Relaxed point defects in K3BiTe3 (P213)

Each is one defect in a periodic cell, named by the atoms that it adds and removes. Nearby atoms may have rearranged, and its site needn't be the most stable one. Unless it was free, the lattice is the bulk crystal's, which may come from another functional.

One Te vacancy (Bi12K36Te35), relaxed in r2SCAN:
83
Lattice="-10.4355 0 10.4355 10.4355 -10.4355 0 10.4355 10.4355 10.4355" pbc="T T T"
K 3.385 -3.444 1.826
Te 4.017 -0.062 2.438
Te 6.47 -5.245 2.872
K 3.325 3.251 3.328
K 7.059 -8.651 3.407
Te 10.474 -8.15 4.125
K 9.63 -4.638 4.532
Bi 0.37 -0.452 4.971
Te 8.162 -1.3 5.147
Te 2.854 -4.053 5.215
Te 13.197 -4.055 5.191
Te -2.403 -1.235 5.222
Bi 5.595 -4.885 5.617
Bi 5.524 5.552 5.603
K 4.417 -0.843 6.035
Te 5.238 -7.635 6.434
Te 5.203 2.798 6.455
K 1.823 -7.077 7.088
K 1.816 3.321 7.102
K -1.909 1.842 7.173
K 8.528 1.881 7.16
Te 11.632 -0.004 7.666
Te 1.184 -0.101 7.757
Te 9.218 -5.262 8.098
Te -1.138 -5.202 8.107
Te 9.221 5.193 8.098
K 1.927 -3.47 8.516
K 12.312 -3.344 8.538
K -1.881 -1.886 8.54
K 8.6 -1.846 8.621
K 8.586 8.604 8.658
Te 15.618 -2.476 9.248
Te 5.205 -2.428 9.245
Te -5.242 -2.41 9.265
K 6.028 -6.08 9.685
K 6.014 4.409 9.689
Bi -5.593 0.339 10.138
Bi 4.801 0.317 10.065
Bi 15.227 0.277 10.1
Te 2.584 -6.448 10.432
Te -2.791 1.082 10.49
Te 7.54 1.163 10.47
Te 17.94 1.168 10.451
Te 2.388 4.046 10.475
Te 12.817 3.998 10.477
Bi -0.197 -5.625 10.863
Bi 10.071 4.85 10.854
Bi -0.369 4.866 10.85
K 0.682 -9.394 11.197
K 11.221 0.792 11.276
K 0.771 1.003 11.251
Te 10.409 -2.825 11.667
Te 10.429 7.595 11.685
K 3.371 -3.514 12.215
K -3.355 -1.969 12.331
K 3.384 7.015 12.294
K 7.099 8.498 12.347
K 7.075 -1.924 12.369
Te 3.881 -0.085 12.797
Te 14.424 -0.049 12.871
Te 6.426 -5.247 13.318
Te 6.41 5.184 13.311
K 3.322 3.289 13.794
K 13.762 3.275 13.78
K -3.398 1.776 13.871
K 7.012 1.784 13.88
Te -0.01 2.408 14.514
Te 10.42 2.365 14.472
K -0.799 6.022 14.929
K 9.627 5.958 14.938
Bi 10.768 -0.379 15.32
Bi 0.446 -0.329 15.34
Te 8.013 -1.213 15.688
Te 2.823 6.395 15.693
Bi 5.569 5.542 16.06
K 4.429 -0.827 16.489
K 4.4 9.616 16.47
Te 5.205 2.792 16.889
K 1.821 3.404 17.528
K 8.55 1.937 17.623
Te 11.617 -0.03 18.064
K 1.878 7.104 19.013
K 6.125 4.395 20.123
